Relaxed crystal structures

Sc4Se3S (R-3m), relaxed in r2SCAN+rVV10:
{"group": "R-3m", "cell": {"a": 3.799, "c": 37.474}, "sites": [["Sc", "6c", 0, 0, 0.3691], ["Sc", "6c", 0, 0, 0.1259], ["Se", "6c", 0, 0, 0.2518], ["Se", "3b", 0, 0, 0.5], ["S", "3a", 0, 0, 0]]}

La4Te3S (R-3m), relaxed in r2SCAN+rVV10:
{"group": "R-3m", "cell": {"a": 4.423, "c": 44.685}, "sites": [["La", "6c", 0, 0, 0.1331], ["La", "6c", 0, 0, 0.3759], ["Te", "3a", 0, 0, 0], ["Te", "6c", 0, 0, 0.2458], ["S", "3b", 0, 0, 0.5]]}

La4Te3S (R-3m), relaxed in LDA:
{"group": "R-3m", "cell": {"a": 4.336, "c": 43.865}, "sites": [["La", "6c", 0, 0, 0.1329], ["La", "6c", 0, 0, 0.3763], ["Te", "3a", 0, 0, 0], ["Te", "6c", 0, 0, 0.2457], ["S", "3b", 0, 0, 0.5]]}

Th4Ge3S (I4/mmm), relaxed in r2SCAN+rVV10:
{"group": "I4/mmm", "cell": {"a": 5.995, "c": 12.008}, "sites": [["Th", "4c", 0, 0.5, 0], ["Th", "4e", 0, 0, 0.2496], ["Ge", "2a", 0, 0, 0], ["Ge", "4d", 0, 0.5, 0.25], ["S", "2b", 0, 0, 0.5]]}

Th4Ge3S (R-3m), relaxed in r2SCAN+rVV10:
{"group": "R-3m", "cell": {"a": 4.268, "c": 40.984}, "sites": [["Th", "6c", 0, 0, 0.3729], ["Th", "6c", 0, 0, 0.1239], ["Ge", "6c", 0, 0, 0.2527], ["Ge", "3b", 0, 0, 0.5], ["S", "3a", 0, 0, 0]]}

Y4As3S (I4/mmm), relaxed in r2SCAN+rVV10:
{"group": "I4/mmm", "cell": {"a": 5.737, "c": 11.466}, "sites": [["Y", "4c", 0, 0.5, 0], ["Y", "4e", 0, 0, 0.2498], ["As", "2a", 0, 0, 0], ["As", "4d", 0, 0.5, 0.25], ["S", "2b", 0, 0, 0.5]]}
